Relaxed structures from a DFT study of an O vacancy near the interface of amorphous Al2O3 on amorphous InGaZnO4

They can include metastable forms and reference structures, such as a clean host or a free molecule. Learned potentials proposed many of the starting structures, and made any amorphous part.

A periodic cell (Al52Ga20In20O157Zn20, charge +2), relaxed in r2SCAN:
269
Lattice="11 0 0 0 11 0 0 0 25.6374" pbc="T T T"
Ga 8.4 3.717 0.15
O 7.591 9.439 0.272
O 0.378 10.07 0.309
In 2.521 3.949 0.365
Zn 6.853 0.177 0.648
Zn 3.706 0.808 0.578
O 5.765 7.089 0.658
O 9.093 5.306 0.969
In 3.619 7.306 1.018
Ga 5.72 5.181 1.079
In 9.45 9.168 1.129
O 5.818 3.14 1.167
In 0.044 6.26 1.24
O 3.861 5.276 1.332
O 1.588 8.009 1.263
O 3.055 2.317 1.569
O 8.998 2.678 1.57
Zn 10.863 3.034 1.582
O 0.396 1.119 1.748
O 5.208 0.207 1.981
Zn 1.472 9.904 1.978
O 0.895 4.506 2.193
Ga 5.597 1.972 2.514
O 9.641 7.498 2.527
O 8.746 10.624 2.508
Zn 8.456 5.689 2.78
O 6.37 5.53 2.884
O 4.278 7.877 2.964
Ga 10.315 0.427 3.057
Ga 2.67 1.901 3.278
O 2.605 10.996 3.329
Zn 8.61 2.818 3.452
O 0.216 9.745 3.518
In 4.395 9.909 3.582
O 6.995 1.795 3.683
O 1.09 6.728 3.666
O 4.438 2.43 3.899
Zn 4.948 4.596 3.99
Ga 1.309 4.833 3.956
Ga 10.702 7.924 3.978
O 9.172 4.491 4.173
Zn 2.93 7.123 4.241
In 6.117 7.335 4.221
O 6.237 9.43 4.308
O 9.863 1.505 4.441
O 1.587 2.856 4.351
O 3.161 5.142 4.5
In 7.7 10.933 4.467
Zn 1.49 9.965 4.99
O 7.948 6.954 5.087
O 3.077 8.888 5.118
Ga 5.609 2.264 5.506
O 6.113 4.053 5.464
Zn 10.962 2.757 5.608
O 0.743 4.777 5.792
O 10.754 8.064 5.773
In 8.222 4.997 5.917
O 8.95 10.114 5.885
O 5.041 6.765 5.987
O 6.617 0.86 6.064
In 2.69 3.864 6.266
O 4.02 2.144 6.541
Zn 0.316 6.418 6.698
In 8.743 8.188 6.737
O 0.997 10.626 6.738
In 3.977 8.229 6.97
O 1.373 2.431 7.147
O 9.652 2.491 7.128
In 9.94 0.373 7.203
Zn 2.651 0.797 7.177
Zn 5.572 5.32 7.336
O 9.446 6.201 7.362
O 4.188 10.307 7.383
O 1.857 7.518 7.553
O 7.382 4.439 7.739
O 6.965 8.735 7.803
Ga 0.904 9.097 7.837
In 6.351 10.784 7.821
O 3.909 4.409 7.872
O 10.169 8.888 8.445
In 7.978 2.561 8.539
Ga 4.294 2.664 8.499
O 8.316 0.34 8.551
O 5.973 1.879 8.625
In 0.186 3.046 8.778
Zn 8.507 5.516 8.991
O 3.246 1.117 9.106
O 4.197 8.238 9.096
O 5.862 6.03 9.237
O 10.843 0.959 9.272
O 1.93 9.66 9.335
Ga 3.839 10.126 9.301
O 9.405 3.837 9.636
Zn 2.248 7.48 9.567
In 6.3 8.071 9.674
O 5.613 10.397 9.94
Zn 1.542 0.449 10.01
O 1.62 3.877 10.001
Ga 9.976 7.934 10.072
O 8.298 7.073 10.19
O 4.458 3.378 10.333
Ga 4.686 5.236 10.386
O 0.452 6.903 10.35
In 9.272 0.229 10.519
Zn 5.929 1.413 10.565
O 7.857 1.798 10.688
O 3.17 6.335 10.799
Ga 2.81 2.971 11.171
O 9.74 9.356 11.269
O 2.056 1.362 11.587
In 1.182 5.317 11.611
In 9.119 3.078 11.718
O 3.411 9.34 11.773
O 5.412 5.889 12.028
Zn 7.504 6.386 11.995
Ga 4.216 7.48 11.974
O 5.92 8.42 11.979
O 5.14 1.23 12.281
O 10.958 3.645 12.304
Zn 5.069 10.309 12.281
O 10.054 1.012 12.416
O 8.116 4.684 12.49
O 2.802 4.158 12.553
Ga 0.845 1.236 12.937
Ga 9.815 8.943 13.079
O 8.311 7.797 13.246
Ga 2.304 9.135 13.274
O 0.556 8.282 13.376
Zn 4.324 4.84 13.451
O 3.25 7.375 13.503
O 0.567 5.608 13.633
Ga 5.949 2.018 13.689
O 7.818 2.207 13.748
Ga 6.691 8.464 13.808
O 1.49 10.754 13.837
O 5.872 3.822 14.029
Al 0.035 3.996 14.108
Al 7.72 4.101 14.107
O 6.275 10.223 14.059
O 0.717 2.342 14.368
O 9.534 10.03 14.538
Al 0.656 6.999 14.615
In 9.325 1.152 14.818
O 9.399 3.815 14.889
O 7.446 5.617 15.078
O 3.085 9.264 15.084
O 4.122 5.714 15.334
Al 3.63 7.539 15.321
O 5.734 7.64 15.25
O 5.348 1.473 15.39
O 10.207 7.287 15.56
Al 1.897 10.463 15.585
O 1.968 6.791 15.729
Al 6.207 10.953 15.674
O 3.051 3.395 15.776
Al 5.811 5.746 15.865
O 0.67 4.26 15.996
Al 8.663 6.528 16.041
Al 9.83 9.028 15.997
Al 1.374 2.511 16.083
Al 2.444 5.058 16.058
O 7.852 0.346 16.237
O 2.213 0.993 16.302
O 8.2 8.294 16.345
Al 4.599 2.795 16.39
O 0.45 9.703 16.384
O 10.507 1.907 16.573
Al 9.794 3.614 16.718
O 5.736 4.147 16.802
O 5.549 9.784 16.81
Al 6.535 8.259 16.954
O 8.954 5.205 17.21
O 8.069 2.858 17.276
O 3.961 7.699 17.278
O 6.663 6.43 17.406
Al 7.288 4.389 17.642
O 2.736 10.188 17.747
Al 7.914 1.191 17.795
O 2.496 5.235 17.83
O 4.282 1.951 17.897
Al 4.199 9.342 17.854
Al 2.631 1.062 18.137
O 1.545 2.609 18.055
Al 0.99 9.609 18.1
Al 2.747 6.896 18.321
O 10.333 3.571 18.549
O 1.385 7.959 18.571
O 10.231 9.129 18.642
O 6.497 0.563 18.667
Al 10.889 1.827 18.651
Al 1.197 4.318 18.702
O 6.789 8.546 18.732
O 9.318 0.866 18.813
O 0.873 0.243 18.86
O 0.175 5.755 19.082
Al 7.256 6.841 19.167
Al 9.487 5.078 19.324
Al 5.106 1.54 19.431
O 7.512 4.779 19.362
O 8.987 6.863 19.388
Al 10.734 7.48 19.351
O 4.599 9.383 19.649
Al 9.522 10.351 19.694
Al 6.425 10.011 19.807
O 3.382 0.9 19.887
O 3.534 6.766 19.908
O 2.011 4.226 20.336
O 5.976 2.865 20.375
O 6.015 6.449 20.381
O 0.486 1.972 20.48
O 8.035 10.166 20.534
Al 0.993 0.251 20.749
Al 4.887 7.804 20.736
Al 6.174 4.683 20.771
O 5.628 0.397 20.921
O 2.077 9.789 20.872
Al 3.764 10.477 20.946
Al 3.02 5.51 21.028
O 9.748 4.756 21.096
O 0.121 7.542 21.087
O 10.461 10.443 21.145
Al 1.394 3.029 21.497
O 6.229 8.82 21.517
O 4.445 4.63 21.64
Al 6.572 1.753 21.69
Al 1.706 8.205 21.807
Al 0.148 5.817 21.862
O 3.67 8.277 22.014
O 1.927 6.346 22.115
Al 7.7 9.543 22.14
O 8.263 2.209 22.185
Al 8.798 3.952 22.348
O 7.212 4.805 22.298
O 2.798 2.434 22.465
O 1.06 0.502 22.582
O 0.64 4.08 22.643
O 3.915 10.904 22.763
Al 4.202 3.397 22.884
Al 10.688 10.253 22.907
O 9.156 9.039 23.031
O 7.169 0.04 23.107
O 5.683 2.435 23.067
Al 2.549 0.874 23.317
O 10.228 6.036 23.373
O 0.87 8.918 23.351
O 5.13 6.469 23.643
Al 4.225 7.925 23.628
Al 8.475 1.296 23.746
Al 6.665 5.731 23.716
Al 5.438 10.776 23.662
Al 9.441 7.481 23.886
O 9.307 3.703 24.088
O 10.006 0.497 24.187
O 7.716 7.103 24.231
Al 0.029 4.318 24.255
O 5.452 9.108 24.272
O 4.109 3.482 24.649
O 2.938 8.11 24.815
O 2.213 0.65 25.015
Al 5.795 2.679 24.963
O 5.274 0.831 25.083
O 7.543 1.924 25.121
O 6.707 4.535 25.087
Al 1.155 8.558 25.101
Al 6.628 8.146 25.21
O 0.545 2.784 25.294
O 1.1 5.344 25.274
O 10.385 7.805 25.379
Al 0.454 0.913 25.481

A periodic cell (Al52Ga20In20O157Zn20, charge +1, net moment 1 μB), relaxed in r2SCAN:
269
Lattice="11 0 0 0 11 0 0 0 25.6374" pbc="T T T"
Ga 8.406 3.763 0.092
O 7.695 9.53 0.267
O 0.416 10.057 0.316
In 2.553 3.93 0.396
Zn 3.611 0.625 0.588
O 5.797 7.122 0.642
O 9.188 5.216 1.01
In 3.669 7.331 1.007
Ga 5.736 5.189 1.06
In 9.492 9.099 1.086
Zn 7.889 0.862 1.174
O 5.801 3.128 1.153
In 0.11 6.242 1.243
O 1.612 7.977 1.248
O 3.884 5.291 1.341
O 8.969 2.596 1.501
O 3.107 2.285 1.601
Zn 10.843 3.029 1.572
O 0.399 1.128 1.756
O 4.804 0.083 2.031
Zn 1.501 9.844 2.002
O 0.936 4.455 2.166
Ga 5.373 1.833 2.356
O 8.885 10.63 2.435
O 9.633 7.447 2.512
O 6.4 5.508 2.848
Zn 8.47 5.677 2.793
O 4.257 7.815 2.992
Ga 10.43 0.39 3.13
O 7.067 1.445 3.069
Ga 2.634 1.863 3.301
Zn 8.498 2.742 3.442
O 2.451 0.004 3.518
O 0.2 9.668 3.514
O 1.06 6.675 3.622
In 4.293 9.852 3.64
O 4.459 2.382 3.897
Zn 4.958 4.533 3.908
Ga 1.323 4.792 3.934
Ga 10.676 7.867 3.98
O 9.137 4.373 4.152
Zn 2.899 7.065 4.221
In 6.092 7.281 4.215
O 6.173 9.371 4.338
O 1.558 2.857 4.356
In 7.641 10.838 4.36
O 9.831 1.479 4.452
O 3.176 5.097 4.492
O 7.952 6.894 5.045
Zn 1.456 9.958 5.019
O 3.003 8.804 5.138
O 6.191 3.952 5.325
Ga 5.484 2.268 5.543
Zn 10.903 2.826 5.579
O 0.721 4.799 5.773
O 10.72 8.038 5.771
O 8.88 10.087 5.828
O 6.591 0.887 5.9
In 8.184 4.936 5.898
O 5.05 6.734 6.023
In 2.647 3.908 6.295
O 3.944 2.159 6.563
Zn 0.28 6.411 6.73
In 8.709 8.157 6.708
O 0.931 10.63 6.75
In 3.94 8.204 6.961
In 9.881 0.419 7.082
O 1.322 2.463 7.144
O 9.593 2.543 7.094
Zn 2.566 0.818 7.169
O 4.177 10.312 7.331
Zn 5.551 5.39 7.406
O 9.402 6.163 7.354
O 1.807 7.512 7.58
O 7.301 4.44 7.732
In 6.341 10.783 7.703
O 6.942 8.734 7.777
O 3.906 4.419 7.883
Ga 0.852 9.1 7.852
O 10.122 8.857 8.447
O 8.288 0.355 8.471
In 7.939 2.567 8.524
Ga 4.267 2.668 8.509
O 5.939 1.853 8.568
In 0.14 3.064 8.774
Zn 8.444 5.519 8.981
O 3.217 1.115 9.088
O 4.169 8.25 9.082
Ga 3.824 10.146 9.242
O 10.811 0.979 9.251
O 5.855 6.053 9.293
O 1.911 9.674 9.326
O 9.354 3.841 9.634
Zn 2.231 7.497 9.579
In 6.278 8.115 9.669
O 5.597 10.39 9.9
Zn 1.506 0.46 9.994
O 1.601 3.868 10
Ga 9.949 7.913 10.07
O 8.268 7.072 10.196
O 4.448 3.372 10.337
Ga 4.671 5.234 10.416
O 0.437 6.903 10.37
In 9.258 0.207 10.462
Zn 5.923 1.35 10.526
O 7.838 1.767 10.66
O 3.156 6.338 10.804
Ga 2.793 2.963 11.168
O 9.724 9.351 11.258
O 2.046 1.35 11.582
In 1.166 5.31 11.605
In 9.093 3.052 11.707
O 3.387 9.328 11.787
Zn 7.486 6.375 11.984
Ga 4.198 7.479 11.984
O 5.896 8.428 11.987
O 5.392 5.887 12.059
O 5.137 1.219 12.262
O 10.928 3.645 12.293
Zn 5.034 10.304 12.286
O 10.04 1.003 12.399
O 2.792 4.152 12.549
O 8.094 4.668 12.48
Ga 0.829 1.223 12.928
Ga 9.8 8.94 13.066
O 8.298 7.791 13.241
Ga 2.283 9.126 13.281
O 0.54 8.276 13.377
Zn 4.308 4.831 13.463
O 3.229 7.36 13.512
O 0.562 5.599 13.631
Ga 5.938 2.005 13.675
O 7.808 2.198 13.734
Ga 6.68 8.464 13.801
O 1.476 10.75 13.844
O 5.86 3.807 14.03
Al 0.024 3.987 14.094
Al 7.708 4.092 14.1
O 6.269 10.224 14.062
O 0.724 2.343 14.352
O 9.529 10.026 14.527
Al 0.651 6.99 14.612
In 9.319 1.148 14.806
O 9.391 3.801 14.879
O 7.44 5.611 15.069
O 3.079 9.26 15.082
O 5.73 7.637 15.248
O 4.119 5.711 15.341
Al 3.623 7.535 15.323
O 5.345 1.469 15.385
O 10.202 7.279 15.557
Al 1.897 10.46 15.591
O 1.959 6.785 15.73
Al 6.206 10.952 15.676
O 3.051 3.393 15.772
Al 5.811 5.746 15.865
O 0.665 4.254 15.99
Al 8.654 6.524 16.036
Al 9.829 9.023 15.982
Al 1.371 2.507 16.073
Al 2.439 5.053 16.057
O 7.854 0.344 16.23
O 2.217 0.993 16.297
O 8.199 8.294 16.333
Al 4.6 2.792 16.389
O 0.443 9.702 16.381
O 10.509 1.902 16.558
Al 9.796 3.607 16.71
O 5.738 4.146 16.802
O 5.546 9.78 16.807
Al 6.538 8.261 16.95
O 8.953 5.197 17.197
O 8.072 2.851 17.27
O 3.96 7.696 17.274
O 6.671 6.432 17.398
Al 7.293 4.38 17.641
O 2.736 10.182 17.731
Al 7.922 1.184 17.793
O 2.5 5.231 17.827
O 4.286 1.948 17.897
Al 4.2 9.339 17.856
O 1.547 2.61 18.047
Al 2.634 1.059 18.137
Al 0.988 9.608 18.098
Al 2.747 6.894 18.318
O 10.334 3.566 18.54
O 1.385 7.957 18.555
O 6.504 0.557 18.655
Al 10.898 1.827 18.654
Al 1.199 4.316 18.699
O 6.809 8.549 18.722
O 10.235 9.132 18.651
O 0.886 0.246 18.849
O 9.329 0.863 18.807
O 0.175 5.753 19.059
Al 7.264 6.842 19.162
Al 9.492 5.073 19.321
Al 10.74 7.478 19.346
Al 5.115 1.534 19.433
O 7.524 4.773 19.358
O 8.994 6.86 19.381
O 4.609 9.376 19.641
Al 9.528 10.355 19.704
Al 6.435 10.005 19.808
O 3.382 0.892 19.887
O 3.531 6.773 19.904
O 2.011 4.232 20.331
O 5.99 2.857 20.378
O 6.013 6.44 20.357
O 0.504 1.975 20.47
O 8.041 10.188 20.547
Al 1.026 0.254 20.74
Al 4.895 7.798 20.734
Al 6.181 4.68 20.778
O 5.624 0.393 20.9
O 2.099 9.786 20.863
Al 3.026 5.513 21.024
Al 3.794 10.472 20.966
O 9.764 4.748 21.085
O 0.142 7.539 21.074
O 10.486 10.454 21.137
Al 1.412 3.025 21.497
O 6.252 8.805 21.485
O 4.452 4.631 21.612
Al 6.565 1.737 21.711
Al 1.728 8.208 21.804
Al 0.162 5.817 21.862
O 3.691 8.289 22.012
O 1.94 6.349 22.114
O 8.266 2.215 22.184
Al 7.687 9.554 22.153
Al 8.801 3.964 22.342
O 7.226 4.835 22.301
O 2.826 2.446 22.458
O 1.093 0.514 22.566
O 0.658 4.081 22.638
O 3.955 10.901 22.78
Al 4.217 3.431 22.889
Al 10.711 10.263 22.898
O 9.168 9.059 23.014
O 7.144 0.07 23.09
O 5.699 2.477 23.071
Al 2.587 0.884 23.31
O 10.225 6.05 23.347
O 0.89 8.928 23.338
O 5.127 6.46 23.591
Al 4.272 7.944 23.627
Al 8.463 1.271 23.727
Al 6.679 5.778 23.727
Al 5.447 10.812 23.791
Al 9.453 7.497 23.871
O 9.331 3.729 24.068
O 10.011 0.5 24.182
O 7.73 7.146 24.249
Al 0.061 4.296 24.257
O 5.497 9.114 24.278
O 4.114 3.56 24.639
O 2.971 8.134 24.804
O 2.184 0.665 24.988
Al 5.738 2.639 24.984
O 5.141 0.925 25.088
O 7.564 1.951 25.103
O 6.74 4.584 25.103
Al 1.189 8.553 25.088
O 0.528 2.77 25.299
O 1.136 5.319 25.262
O 10.446 7.768 25.348
Al 6.702 8.251 25.28
Al 0.458 0.902 25.485

A periodic cell (Al52Ga20In20O157Zn20, charge +2), relaxed in r2SCAN:
269
Lattice="11 0 0 0 11 0 0 0 25.6374" pbc="T T T"
Ga 8.376 3.697 0.138
In 2.516 3.961 0.342
O 7.591 9.451 0.261
O 0.373 10.061 0.318
Zn 6.836 0.184 0.622
Zn 3.693 0.79 0.617
O 5.762 7.098 0.652
O 9.087 5.287 0.928
In 3.616 7.314 1.01
Ga 5.711 5.187 1.063
In 9.449 9.185 1.108
O 5.828 3.153 1.165
In 0.029 6.243 1.195
O 1.567 7.972 1.242
O 3.855 5.286 1.321
O 3.066 2.356 1.538
O 8.969 2.675 1.573
Zn 10.84 3.024 1.574
O 0.374 1.123 1.753
O 5.289 0.215 1.977
Zn 1.493 9.862 1.98
O 0.875 4.5 2.175
Ga 5.632 1.976 2.511
O 9.597 7.472 2.473
O 8.773 10.597 2.55
Zn 8.435 5.648 2.729
O 6.366 5.539 2.875
O 4.274 7.882 2.962
O 2.686 0.004 3.08
Ga 10.354 0.392 3.092
Ga 2.672 1.894 3.231
Zn 8.64 2.799 3.466
O 0.241 9.709 3.519
O 1.082 6.713 3.646
In 4.369 9.917 3.58
O 7.003 1.813 3.721
O 4.443 2.42 3.882
Ga 1.313 4.824 3.932
Ga 10.655 7.869 3.904
Zn 4.95 4.583 3.967
O 9.167 4.503 4.156
Zn 2.928 7.118 4.22
In 6.114 7.34 4.22
O 1.609 2.85 4.334
O 6.197 9.437 4.345
O 9.894 1.498 4.458
O 3.167 5.142 4.476
In 7.688 10.917 4.463
O 7.951 6.984 5.096
O 3.026 8.888 5.114
Zn 1.238 9.59 5.213
Ga 5.629 2.261 5.486
O 6.108 4.063 5.461
Zn 10.985 2.761 5.603
O 10.792 8.082 5.701
O 0.761 4.788 5.782
In 8.222 5.014 5.9
O 8.968 10.111 5.878
O 5.034 6.778 5.988
O 6.634 0.86 6.075
In 2.708 3.851 6.235
O 4.037 2.138 6.529
Zn 0.342 6.443 6.69
In 8.748 8.203 6.747
O 0.97 10.612 6.832
In 3.967 8.247 6.958
O 1.382 2.43 7.135
O 9.658 2.518 7.126
In 9.934 0.405 7.185
Zn 2.656 0.791 7.157
Zn 5.569 5.324 7.329
O 9.469 6.226 7.339
O 4.172 10.314 7.393
O 1.826 7.575 7.582
O 7.396 4.46 7.729
O 6.972 8.747 7.816
In 6.351 10.794 7.83
O 3.906 4.408 7.857
Ga 0.901 9.151 8.017
O 8.325 0.352 8.545
In 7.983 2.577 8.538
Ga 4.295 2.668 8.49
O 10.148 8.875 8.485
O 5.979 1.892 8.628
In 0.197 3.061 8.768
Zn 8.53 5.527 8.975
O 3.248 1.13 9.1
O 4.188 8.244 9.09
O 5.857 6.035 9.232
O 10.847 0.978 9.278
Ga 3.842 10.135 9.319
O 1.946 9.688 9.456
O 9.416 3.851 9.633
Zn 2.276 7.44 9.569
In 6.295 8.071 9.677
O 5.615 10.404 9.941
Zn 1.552 0.517 10.024
O 1.623 3.884 10.009
Ga 9.966 7.918 10.109
O 8.295 7.057 10.198
O 4.465 3.384 10.333
Ga 4.706 5.236 10.399
O 0.462 6.905 10.364
In 9.279 0.229 10.514
Zn 5.935 1.427 10.568
O 7.866 1.805 10.682
O 3.188 6.329 10.815
Ga 2.822 2.99 11.18
O 9.73 9.355 11.283
O 2.088 1.379 11.616
In 1.182 5.32 11.628
In 9.131 3.077 11.716
O 3.438 9.337 11.8
O 5.426 5.888 12.039
Zn 7.509 6.382 12.005
Ga 4.231 7.482 11.99
O 5.939 8.416 11.977
O 5.155 1.232 12.283
O 10.966 3.644 12.312
Zn 5.083 10.312 12.3
O 10.066 1.012 12.404
O 8.127 4.68 12.494
O 2.806 4.171 12.565
Ga 0.852 1.237 12.942
Ga 9.82 8.948 13.094
O 8.322 7.792 13.257
Ga 2.308 9.131 13.281
O 0.559 8.282 13.385
Zn 4.329 4.845 13.462
O 3.251 7.363 13.509
O 0.554 5.612 13.644
Ga 5.957 2.018 13.694
O 7.826 2.204 13.751
Ga 6.703 8.46 13.815
O 1.493 10.752 13.839
O 5.879 3.822 14.03
Al 0.034 3.995 14.117
Al 7.726 4.1 14.11
O 6.281 10.219 14.062
O 0.706 2.336 14.376
Al 0.653 7.001 14.628
O 9.535 10.033 14.55
In 9.33 1.154 14.829
O 9.399 3.812 14.897
O 7.449 5.617 15.079
O 3.087 9.261 15.086
O 5.733 7.637 15.249
O 4.124 5.711 15.341
Al 3.631 7.535 15.326
O 5.349 1.47 15.39
O 10.207 7.289 15.577
Al 1.9 10.461 15.59
O 1.969 6.788 15.735
Al 6.208 10.95 15.678
O 3.05 3.393 15.775
Al 5.814 5.742 15.866
O 0.671 4.258 15.999
Al 8.66 6.528 16.049
Al 9.828 9.03 16.014
Al 1.372 2.509 16.088
Al 2.446 5.055 16.062
O 7.851 0.344 16.241
O 2.214 0.992 16.302
O 8.193 8.295 16.344
Al 4.597 2.791 16.392
O 0.453 9.703 16.384
O 10.506 1.905 16.58
Al 9.79 3.61 16.724
O 5.735 4.143 16.802
O 5.544 9.781 16.808
Al 6.53 8.257 16.954
O 8.95 5.2 17.214
O 8.066 2.854 17.279
O 3.96 7.696 17.28
O 6.662 6.428 17.404
Al 7.283 4.383 17.644
O 2.734 10.186 17.742
Al 7.909 1.187 17.8
O 2.497 5.231 17.833
O 4.278 1.948 17.898
Al 4.196 9.34 17.854
Al 2.627 1.06 18.139
O 1.542 2.608 18.056
Al 0.99 9.608 18.1
Al 2.742 6.894 18.321
O 10.33 3.567 18.55
O 1.381 7.959 18.57
O 10.223 9.127 18.631
O 6.49 0.559 18.665
Al 10.885 1.823 18.652
Al 1.192 4.317 18.7
O 6.782 8.543 18.731
O 9.314 0.863 18.814
O 0.87 0.241 18.857
O 0.168 5.755 19.064
Al 7.25 6.839 19.167
Al 9.482 5.078 19.315
Al 10.729 7.477 19.345
Al 5.1 1.535 19.432
O 7.505 4.778 19.362
O 8.981 6.864 19.383
O 4.591 9.38 19.648
Al 9.515 10.346 19.692
Al 6.417 10.007 19.807
O 3.374 0.897 19.887
O 3.524 6.766 19.91
O 1.999 4.226 20.336
O 5.97 2.86 20.372
O 6.005 6.446 20.377
O 0.479 1.967 20.477
O 8.028 10.165 20.532
Al 0.987 0.247 20.749
Al 4.879 7.801 20.736
Al 6.165 4.679 20.766
O 5.618 0.392 20.917
O 2.068 9.785 20.865
Al 3.754 10.472 20.945
Al 3.01 5.51 21.03
O 9.743 4.754 21.084
O 0.114 7.534 21.082
O 10.456 10.437 21.14
Al 1.387 3.023 21.495
O 6.223 8.818 21.512
O 4.436 4.628 21.632
Al 6.568 1.744 21.687
Al 1.698 8.203 21.802
Al 0.138 5.81 21.863
O 3.66 8.281 22.01
O 1.916 6.343 22.119
Al 7.689 9.549 22.14
O 8.258 2.209 22.168
Al 8.79 3.955 22.335
O 7.204 4.807 22.291
O 2.787 2.432 22.468
O 1.053 0.499 22.581
O 0.625 4.072 22.636
O 3.902 10.903 22.759
Al 4.196 3.393 22.873
Al 10.678 10.252 22.905
O 9.146 9.04 23.023
O 7.159 0.052 23.098
O 5.673 2.43 23.06
Al 2.539 0.872 23.325
O 0.862 8.916 23.344
O 10.193 6.019 23.361
O 5.118 6.477 23.633
Al 4.221 7.938 23.624
Al 8.478 1.314 23.738
Al 6.652 5.737 23.706
Al 5.425 10.79 23.658
Al 9.427 7.477 23.871
O 9.293 3.665 24.073
O 9.996 0.49 24.188
Al 0.013 4.282 24.248
O 7.703 7.109 24.222
O 5.45 9.119 24.265
O 4.108 3.502 24.634
O 2.936 8.129 24.813
O 2.207 0.642 25.023
Al 5.774 2.68 24.957
O 5.24 0.841 25.076
O 7.525 1.921 25.113
O 6.696 4.539 25.073
Al 1.146 8.554 25.093
O 1.088 5.33 25.241
Al 6.625 8.156 25.204
O 0.529 2.771 25.289
O 10.374 7.805 25.359
Al 0.451 0.904 25.493
